Relaxed surfaces of FeSi3 (P21/m)

Miller indices refer to the conventional cell with roughly a = 4.5 Å, b = 3.9 Å, c = 6.3 Å, beta = 92.0°. A slab's termination, or an adsorbate's site, needn't be the most stable one. Unless it was free, the lattice is the bulk crystal's, which may come from another functional.

A (001) slab (6 Fe and 18 Si atoms), relaxed in r2SCAN with the first 11 atoms held:
24
Lattice="3.8641 0 0 0 4.4575 0 0 0 31.9483" pbc="T T F"
Si 0.966 1.434 11.58
Si 2.898 2.774 12.224
Si 0.966 4.332 13.397
Fe 2.898 3.571 14.392
Si 2.898 1.327 14.736
Si 0.966 2.632 15.395
Fe 0.966 0.389 15.739
Si 2.898 4.084 16.734
Si 0.966 1.185 17.907
Si 2.898 2.525 18.551
Si 0.966 4.083 19.724
Si 0.966 4.206 7.045
Fe 2.898 3.79 8.102
Si 2.898 1.549 8.322
Si 0.966 2.838 9.076
Fe 0.966 0.623 9.452
Si 2.898 4.328 10.383
Fe 2.898 3.324 20.714
Si 2.898 1.085 21.066
Si 0.966 2.415 21.744
Fe 0.966 0.155 22.047
Si 2.898 3.902 23.153
Si 0.966 1.345 23.99
Si 2.898 2.367 24.923

A (10-1) slab (6 Fe and 18 Si atoms), relaxed in r2SCAN:
24
Lattice="3.8641 0 0 0 7.5987 0 0 0 24.5526" pbc="T T F"
Si 0.966 6.251 7.228
Si 2.898 3.852 7.568
Fe 2.898 6.101 8.429
Si 0.966 2.061 8.491
Fe 0.966 4.305 8.721
Si 2.898 0.72 8.904
Si 0.966 6.452 9.661
Si 2.898 4.568 10.025
Si 0.966 3.203 10.728
Si 2.898 1.323 11.259
Si 0.966 7.134 11.929
Fe 2.898 3.547 12.043
Fe 0.966 1.776 12.51
Si 2.898 5.788 12.623
Si 0.966 4 13.294
Si 2.898 2.12 13.824
Si 0.966 0.755 14.528
Si 2.898 6.47 14.891
Si 0.966 4.602 15.648
Fe 2.898 1.018 15.832
Si 2.898 3.262 16.061
Fe 0.966 6.821 16.124
Si 0.966 1.471 16.984
Si 2.898 6.67 17.324

A (010) slab (6 Fe and 18 Si atoms), relaxed in r2SCAN:
24
Lattice="4.4575 0 0 -0.2492 6.327 0 0 0 23.8002" pbc="T T F"
Si 1.287 5.949 6.989
Si 4.243 1.618 7.173
Si 2.932 3.597 7.199
Fe 3.517 5.755 7.159
Si 1.451 2.815 8.941
Si 2.858 0.308 8.996
Si -0.114 4.661 8.985
Fe 0.653 0.675 9.064
Si 4.351 1.68 10.947
Si 2.775 3.496 10.929
Fe 3.57 5.651 10.935
Si 1.329 6.001 10.948
Si 2.879 0.326 12.852
Fe 0.639 0.676 12.865
Si 1.434 2.831 12.871
Si -0.143 4.647 12.853
Fe 3.555 5.652 14.736
Si 4.323 1.666 14.815
Si 1.351 6.019 14.805
Si 2.757 3.512 14.86
Fe 0.692 0.572 16.641
Si 1.277 2.73 16.601
Si -0.035 4.709 16.628
Si 2.921 0.378 16.811

A (100) slab (12 Fe and 36 Si atoms), relaxed in r2SCAN:
48
Lattice="6.3319 0 0 0 7.7282 0 0 0 26.1724" pbc="T T F"
Si 0.05 6.754 6.88
Si 6.303 2.89 6.988
Si 2.748 1.659 7.167
Si 2.747 4.122 7.166
Fe 0.702 0.957 7.952
Fe 0.701 4.823 7.952
Si 4.75 0.983 8.317
Si 4.747 4.797 8.32
Si 1.687 6.754 8.681
Si 1.698 2.89 8.93
Fe 5.649 6.754 9.225
Fe 5.708 2.89 9.295
Si 0.307 0.936 10.146
Si 0.303 4.844 10.147
Si 3.557 6.755 10.147
Si 3.619 2.886 10.3
Si 6.1 2.887 11.506
Si 6.077 6.757 11.48
Si 2.964 0.929 11.573
Si 2.962 4.847 11.556
Fe 0.791 0.952 12.371
Fe 0.79 4.828 12.374
Si 1.87 2.894 13.023
Si 4.804 0.954 13.099
Si 4.818 4.826 13.058
Si 1.854 6.75 13.063
Fe 5.883 2.896 13.75
Fe 5.884 6.748 13.747
Si 3.71 2.919 14.549
Si 0.574 0.961 14.615
Si 0.596 4.819 14.64
Si 3.712 6.73 14.564
Si 3.056 0.962 15.821
Si 0.036 2.912 15.974
Si 3.117 4.822 15.974
Si 0.04 6.732 15.973
Fe 0.966 0.958 16.825
Fe 1.025 4.822 16.896
Si 4.978 0.958 17.19
Si 4.989 4.822 17.438
Si 1.924 2.865 17.803
Si 1.927 6.778 17.801
Fe 5.972 2.891 18.169
Fe 5.973 6.754 18.169
Si 3.926 2.188 18.952
Si 3.927 7.454 18.953
Si 0.372 0.958 19.132
Si 0.292 4.822 19.242

A (100) slab (24 Fe and 72 Si atoms), relaxed in r2SCAN:
96
Lattice="6.3319 0 0 0 15.4564 0 0 0 26.1724" pbc="T T F"
Si 0.038 6.74 6.848
Si 0.038 14.468 6.848
Si 6.295 2.876 6.958
Si 6.295 10.604 6.958
Si 2.741 1.643 7.138
Si 2.741 4.11 7.137
Si 2.741 9.371 7.138
Si 2.741 11.838 7.137
Fe 0.696 0.944 7.922
Fe 0.695 4.808 7.923
Fe 0.696 8.672 7.922
Fe 0.695 12.537 7.923
Si 4.744 0.969 8.286
Si 4.741 4.783 8.289
Si 4.744 8.697 8.286
Si 4.741 12.511 8.289
Si 1.681 6.74 8.647
Si 1.681 14.469 8.647
Si 1.691 2.876 8.899
Si 1.691 10.604 8.899
Fe 5.643 6.74 9.194
Fe 5.643 14.468 9.194
Fe 5.701 2.876 9.266
Fe 5.701 10.604 9.266
Si 0.301 0.922 10.116
Si 0.297 4.83 10.117
Si 3.55 6.74 10.115
Si 0.301 8.65 10.116
Si 0.297 12.559 10.117
Si 3.55 14.468 10.115
Si 3.612 2.873 10.27
Si 3.612 10.601 10.27
Si 6.07 6.743 11.45
Si 6.07 14.471 11.45
Si 2.957 0.914 11.543
Si 6.094 2.873 11.476
Si 2.955 4.834 11.527
Si 2.957 8.642 11.543
Si 6.094 10.601 11.476
Si 2.955 12.562 11.527
Fe 0.784 0.938 12.341
Fe 0.783 4.814 12.344
Fe 0.784 8.666 12.341
Fe 0.783 12.542 12.344
Si 1.864 2.88 12.992
Si 4.812 4.812 13.029
Si 1.849 6.736 13.032
Si 1.864 10.608 12.992
Si 4.812 12.54 13.029
Si 1.849 14.465 13.032
Si 4.797 0.94 13.069
Si 4.797 8.668 13.069
Fe 5.877 2.882 13.72
Fe 5.878 6.734 13.717
Fe 5.877 10.61 13.72
Fe 5.878 14.462 13.717
Si 3.704 2.906 14.518
Si 3.706 6.714 14.534
Si 3.704 10.634 14.518
Si 3.706 14.443 14.534
Si 0.567 0.947 14.585
Si 0.591 4.805 14.612
Si 0.567 8.675 14.585
Si 0.591 12.533 14.612
Si 3.049 0.947 15.792
Si 3.049 8.675 15.792
Si 0.029 2.898 15.945
Si 3.111 4.808 15.947
Si 0.032 6.718 15.944
Si 0.029 10.626 15.945
Si 3.111 12.536 15.947
Si 0.032 14.446 15.944
Fe 0.96 0.944 16.796
Fe 0.96 8.672 16.796
Fe 1.018 4.808 16.867
Fe 1.018 12.536 16.867
Si 4.97 0.944 17.162
Si 4.97 8.672 17.162
Si 4.981 4.808 17.414
Si 4.981 12.536 17.414
Si 1.917 2.851 17.775
Si 1.92 6.765 17.772
Si 1.917 10.579 17.775
Si 1.92 14.493 17.772
Fe 5.965 2.876 18.139
Fe 5.966 6.74 18.138
Fe 5.965 10.604 18.139
Fe 5.966 14.468 18.138
Si 3.92 2.177 18.923
Si 3.92 7.438 18.924
Si 3.92 9.905 18.923
Si 3.92 15.167 18.924
Si 0.366 0.944 19.104
Si 0.366 8.672 19.104
Si 0.291 4.808 19.213
Si 0.291 12.536 19.213
